Relaxed crystal structures

WMnFeB2 (Cmmm), relaxed in r2SCAN:
{"group": "Cmmm", "cell": {"a": 7.866, "b": 8.06, "c": 3.13}, "sites": [["Mn", "4h", 0.1722, 0, 0.5], ["W", "4j", 0, 0.3224, 0.5], ["Fe", "4e", 0.25, 0.25, 0], ["B", "4g", 0.3802, 0, 0], ["B", "4i", 0, 0.1086, 0]]}

W2Mn3B5 (Cmcm), relaxed in r2SCAN:
{"group": "Cmcm", "cell": {"a": 15.415, "b": 8.103, "c": 3.013}, "sites": [["Mn", "4c", 0, 0.1352, 0.25], ["Mn", "8g", 0.201, 0.1425, 0.25], ["W", "8g", 0.4, 0.1521, 0.25], ["B", "4c", 0, 0.4341, 0.25], ["B", "8g", 0.2029, 0.4372, 0.25], ["B", "8g", 0.3986, 0.4376, 0.25]]}

W2Mn3B5 (Cmcm), relaxed in r2SCAN:
{"group": "Cmcm", "cell": {"a": 3.115, "b": 8.037, "c": 15.037}, "sites": [["Mn", "4c", 0, 0.1428, 0.25], ["W", "8f", 0, 0.8566, 0.3502], ["Mn", "8f", 0, 0.1418, 0.452], ["B", "4c", 0, 0.4434, 0.25], ["B", "8f", 0, 0.5711, 0.351], ["B", "8f", 0, 0.4378, 0.451]]}

W2Mn2FeB5 (Cmcm), relaxed in r2SCAN:
{"group": "Cmcm", "cell": {"a": 15.337, "b": 8.085, "c": 3.007}, "sites": [["Fe", "4c", 0, 0.1322, 0.25], ["Mn", "8g", 0.2005, 0.1428, 0.25], ["W", "8g", 0.4005, 0.1526, 0.25], ["B", "4c", 0, 0.4344, 0.25], ["B", "8g", 0.2028, 0.4376, 0.25], ["B", "8g", 0.3988, 0.4381, 0.25]]}

WMnFeB2 (Imm2), relaxed in r2SCAN:
{"group": "Imm2", "cell": {"a": 3.097, "b": 4.578, "c": 6.894}, "sites": [["W", "2a", 0, 0, 0.29], ["Mn", "2a", 0, 0, 0.7006], ["Fe", "2b", 0, 0.5, 0.4908], ["B", "4d", 0, 0.3071, 0.0032]]}

W2Mn3B5 (Amm2), relaxed in r2SCAN:
{"group": "Amm2", "cell": {"a": 3.01, "b": 15.452, "c": 8.067}, "sites": [["Mn", "2a", 0, 0, 0.139], ["Mn", "4d", 0, 0.1996, 0.1436], ["Mn", "4d", 0, 0.4009, 0.1456], ["Mn", "2b", 0.5, 0, 0.8533], ["W", "4e", 0.5, 0.1997, 0.8558], ["W", "4e", 0.5, 0.4001, 0.8541], ["B", "2a", 0, 0, 0.4447], ["B", "4d", 0, 0.2, 0.4431], ["B", "4d", 0, 0.4025, 0.4376], ["B", "2b", 0.5, 0, 0.574], ["B", "4e", 0.5, 0.1992, 0.5718], ["B", "4e", 0.5, 0.4019, 0.563]]}

W2Mn3B5 (Amm2), relaxed in r2SCAN:
{"group": "Amm2", "cell": {"a": 2.998, "b": 3.113, "c": 40.141}, "sites": [["Mn", "2a", 0, 0, 0.0281], ["Mn", "2b", 0.5, 0, 0.5688], ["Mn", "2a", 0, 0, 0.6234], ["Mn", "2a", 0, 0, 0.2245], ["Mn", "2a", 0, 0, 0.8259], ["Mn", "2a", 0, 0, 0.4273], ["W", "2b", 0.5, 0, 0.1659], ["W", "2b", 0.5, 0, 0.7674], ["W", "2b", 0.5, 0, 0.3688], ["W", "2b", 0.5, 0, 0.9702], ["B", "2a", 0, 0, 0.0831], ["B", "2b", 0.5, 0, 0.1079], ["B", "2a", 0, 0, 0.6836], ["B", "2b", 0.5, 0, 0.7094], ["B", "2a", 0, 0, 0.2849], ["B", "2b", 0.5, 0, 0.3106], ["B", "2a", 0, 0, 0.8864], ["B", "2b", 0.5, 0, 0.912], ["B", "2a", 0, 0, 0.4879], ["B", "2b", 0.5, 0, 0.5134]]}

W2Mn3B5 (Amm2), relaxed in r2SCAN:
{"group": "Amm2", "cell": {"a": 14.966, "b": 3.111, "c": 8.051}, "sites": [["Mn", "2a", 0, 0, 0.142], ["Mn", "4c", 0.2022, 0, 0.1419], ["Mn", "4c", 0.4018, 0, 0.1428], ["Mn", "2b", 0.5, 0, 0.8537], ["W", "4c", 0.1011, 0, 0.8532], ["W", "4c", 0.3036, 0, 0.8534], ["B", "2a", 0, 0, 0.4391], ["B", "4c", 0.2022, 0, 0.4388], ["B", "4c", 0.4049, 0, 0.4365], ["B", "2b", 0.5, 0, 0.5678], ["B", "4c", 0.1012, 0, 0.5664], ["B", "4c", 0.3034, 0, 0.5661]]}
